Relaxed surfaces of TaTi4C5 (I4/m)

Miller indices refer to the conventional cell with roughly a = 6.9 Å, c = 4.4 Å. A slab's termination, or an adsorbate's site, needn't be the most stable one. Unless it was free, the lattice is the bulk crystal's, which may come from another functional.

A (001) slab with NH2 added as an adsorbate (C20H2NTa4Ti16), relaxed in r2SCAN with the first 20 atoms held:
43
Lattice="6.8889 0 0 0 6.8889 0 0 0 21.4404" pbc="T T F"
C 0 0 6.181
C 2.754 1.372 6.169
C 5.517 2.754 6.169
C 1.372 4.135 6.169
C 4.135 5.517 6.169
Ti 4.82 0.685 6.292
Ti 0.685 2.069 6.292
Ta 3.444 3.444 6.301
Ti 6.204 4.82 6.292
Ti 2.069 6.204 6.292
Ta 0 0 8.4
C 4.812 0.688 8.374
Ti 2.758 1.361 8.403
C 0.688 2.077 8.374
Ti 5.528 2.758 8.403
C 3.444 3.444 8.356
Ti 1.361 4.131 8.403
C 6.201 4.812 8.374
Ti 4.131 5.528 8.403
C 2.077 6.201 8.374
Ta 3.445 3.444 10.532
C 0 0 10.57
Ti 4.838 0.676 10.559
C 2.747 1.366 10.559
Ti 0.674 2.049 10.562
C 5.525 2.751 10.565
C 1.365 4.138 10.565
Ti 6.215 4.84 10.562
C 4.142 5.522 10.559
Ti 2.051 6.213 10.559
Ti 2.782 1.37 12.635
Ti 5.508 2.773 12.64
Ti 1.381 4.116 12.64
Ti 4.107 5.519 12.635
C 4.785 0.701 12.74
C 3.445 3.444 12.746
C 2.105 6.187 12.74
C 0.69 2.08 12.786
C 6.199 4.808 12.785
Ta 0 -0.001 12.962
N 0 6.888 14.977
H 0.285 0.775 15.556
H 6.605 6.113 15.557

A (001) slab with NH2 added as an adsorbate (C20H2NTa4Ti16), relaxed in r2SCAN with the first 20 atoms held:
43
Lattice="6.8889 0 0 0 6.8889 0 0 0 21.4404" pbc="T T F"
C 0 0 6.181
C 2.754 1.372 6.169
C 5.517 2.754 6.169
C 1.372 4.135 6.169
C 4.135 5.517 6.169
Ti 4.82 0.685 6.292
Ti 0.685 2.069 6.292
Ta 3.444 3.444 6.301
Ti 6.204 4.82 6.292
Ti 2.069 6.204 6.292
Ta 0 0 8.4
C 4.812 0.688 8.374
Ti 2.758 1.361 8.403
C 0.688 2.077 8.374
Ti 5.528 2.758 8.403
C 3.444 3.444 8.356
Ti 1.361 4.131 8.403
C 6.201 4.812 8.374
Ti 4.131 5.528 8.403
C 2.077 6.201 8.374
C 2.755 1.368 10.539
Ta 3.464 3.446 10.537
Ti 2.059 6.2 10.533
C 6.884 0 10.601
Ti 4.825 0.685 10.565
Ti 0.672 2.075 10.566
C 5.526 2.755 10.583
C 1.372 4.146 10.555
Ti 6.205 4.81 10.551
C 4.132 5.508 10.556
C 4.715 0.629 12.646
Ti 2.755 1.375 12.604
C 0.787 2.126 12.645
Ti 1.389 4.133 12.629
Ti 4.113 5.509 12.631
Ta 6.874 0.015 12.779
Ti 5.533 2.718 12.785
C 3.459 3.435 12.759
C 6.202 4.823 12.807
C 2.048 6.205 12.774
N 6.225 1.322 14.49
H 5.474 0.97 15.075
H 0.068 1.715 15.073

A (310) slab with NH2 added as an adsorbate (C40H2NTa8Ti32), relaxed in r2SCAN with the first 40 atoms held:
83
Lattice="8.7205 0 0 2.1801 10.8924 0 0 0 21.4543" pbc="T T F"
C 0 -0.001 6.185
C 4.36 -0.001 6.185
C 2.18 2.172 6.176
C 6.54 2.172 6.176
C 4.36 4.356 6.165
C 8.72 4.356 6.165
C 2.18 6.544 6.176
C 6.54 6.544 6.176
C 4.36 8.712 6.189
C 8.72 8.712 6.189
Ti 4.36 2.173 6.302
Ti 8.72 2.173 6.302
Ta 2.18 4.357 6.312
Ta 6.54 4.357 6.312
Ti 4.36 6.552 6.305
Ti 8.72 6.552 6.305
Ti 2.18 8.708 6.293
Ti 6.54 8.708 6.293
Ti 4.36 10.886 6.291
Ti 8.72 10.886 6.291
C 2.18 0 8.381
C 6.54 0 8.381
Ti 2.18 2.175 8.422
C 4.36 2.187 8.384
Ti 6.54 2.175 8.422
C 8.72 2.187 8.384
C 2.18 4.355 8.37
Ti 4.36 4.352 8.421
C 6.54 4.355 8.37
Ti 8.72 4.352 8.421
C 4.36 6.541 8.37
C 8.72 6.541 8.37
Ti 2.18 6.558 8.404
Ti 6.54 6.558 8.404
C 2.18 8.702 8.378
Ti 4.36 8.706 8.394
C 6.54 8.702 8.378
Ti 8.72 8.706 8.394
Ta 2.18 10.886 8.404
Ta 6.54 10.886 8.404
Ti 6.54 4.357 10.524
Ta 4.357 6.537 10.547
Ta 8.723 6.536 10.548
Ti 8.721 10.872 10.545
C 0.007 -0.001 10.584
Ti 2.18 0.019 10.577
C 4.354 0 10.584
C 2.18 2.181 10.565
Ti 4.323 2.183 10.554
C 6.54 2.181 10.567
Ti 8.757 2.183 10.553
Ti 2.18 4.319 10.559
C 4.353 4.344 10.572
C 8.727 4.343 10.572
C 2.18 6.532 10.571
C 6.54 6.534 10.57
Ti 2.184 8.726 10.558
C 4.359 8.728 10.572
Ti 6.537 8.726 10.559
C 8.721 8.725 10.571
Ta 6.54 2.18 12.624
Ti 4.37 4.362 12.648
Ti 8.71 4.361 12.648
Ti 6.551 10.876 12.646
Ti 10.891 10.876 12.645
Ti 2.181 6.534 12.656
Ti 6.538 6.544 12.656
Ti 4.358 8.726 12.653
Ti 8.723 8.716 12.653
C 4.391 2.178 12.767
C 8.69 2.18 12.767
C 2.18 4.371 12.798
C 6.54 4.368 12.767
C 4.362 6.536 12.764
C 8.72 6.537 12.761
C 2.179 8.715 12.758
C 6.542 8.715 12.755
C 4.36 10.874 12.793
C 8.72 10.879 12.761
Ta 2.18 2.18 12.981
N 2.179 2.165 14.991
H 2.191 1.336 15.565
H 2.167 2.985 15.578

A (310) slab with NH2 added as an adsorbate (C40H2NTa8Ti32), relaxed in r2SCAN with the first 40 atoms held:
83
Lattice="8.7205 0 0 2.1801 10.8924 0 0 0 21.4543" pbc="T T F"
C 0 -0.001 6.185
C 4.36 -0.001 6.185
C 2.18 2.172 6.176
C 6.54 2.172 6.176
C 4.36 4.356 6.165
C 8.72 4.356 6.165
C 2.18 6.544 6.176
C 6.54 6.544 6.176
C 4.36 8.712 6.189
C 8.72 8.712 6.189
Ti 4.36 2.173 6.302
Ti 8.72 2.173 6.302
Ta 2.18 4.357 6.312
Ta 6.54 4.357 6.312
Ti 4.36 6.552 6.305
Ti 8.72 6.552 6.305
Ti 2.18 8.708 6.293
Ti 6.54 8.708 6.293
Ti 4.36 10.886 6.291
Ti 8.72 10.886 6.291
C 2.18 0 8.381
C 6.54 0 8.381
Ti 2.18 2.175 8.422
C 4.36 2.187 8.384
Ti 6.54 2.175 8.422
C 8.72 2.187 8.384
C 2.18 4.355 8.37
Ti 4.36 4.352 8.421
C 6.54 4.355 8.37
Ti 8.72 4.352 8.421
C 4.36 6.541 8.37
C 8.72 6.541 8.37
Ti 2.18 6.558 8.404
Ti 6.54 6.558 8.404
C 2.18 8.702 8.378
Ti 4.36 8.706 8.394
C 6.54 8.702 8.378
Ti 8.72 8.706 8.394
Ta 2.18 10.886 8.404
Ta 6.54 10.886 8.404
Ti 4.36 2.188 10.525
Ti 8.72 2.189 10.525
Ti 2.18 4.357 10.523
Ti 6.54 4.36 10.524
Ta 4.357 6.537 10.548
Ta 8.722 6.534 10.547
Ti 6.54 8.724 10.535
Ti 4.358 10.877 10.546
Ti 8.722 10.876 10.546
C 4.36 0.004 10.577
C 2.18 2.185 10.585
C 6.54 2.184 10.584
C 4.359 4.349 10.568
C 8.72 4.348 10.57
C 2.179 6.541 10.576
C 6.54 6.534 10.565
Ti 2.179 8.702 10.557
C 4.357 8.728 10.576
C 8.723 8.728 10.577
C 2.179 10.88 10.596
Ti 4.36 0.006 12.64
Ti 8.72 0.038 12.649
Ta 2.183 2.188 12.639
Ta 6.536 2.189 12.638
Ti 4.366 4.364 12.649
Ti 4.431 8.739 12.622
Ti 8.649 8.738 12.623
Ti 8.713 4.364 12.65
Ti 2.178 6.495 12.705
Ti 6.539 6.535 12.65
C 2.189 0.003 12.778
C 6.531 0.001 12.777
C 4.36 2.189 12.79
C 8.72 2.18 12.803
C 2.18 4.373 12.784
C 6.539 4.369 12.775
C 4.381 6.54 12.765
C 8.7 6.539 12.768
C 6.54 8.729 12.76
C 2.18 8.728 12.969
N 2.187 7.981 14.267
H 3.013 8.109 14.849
H 10.091 8.121 14.86
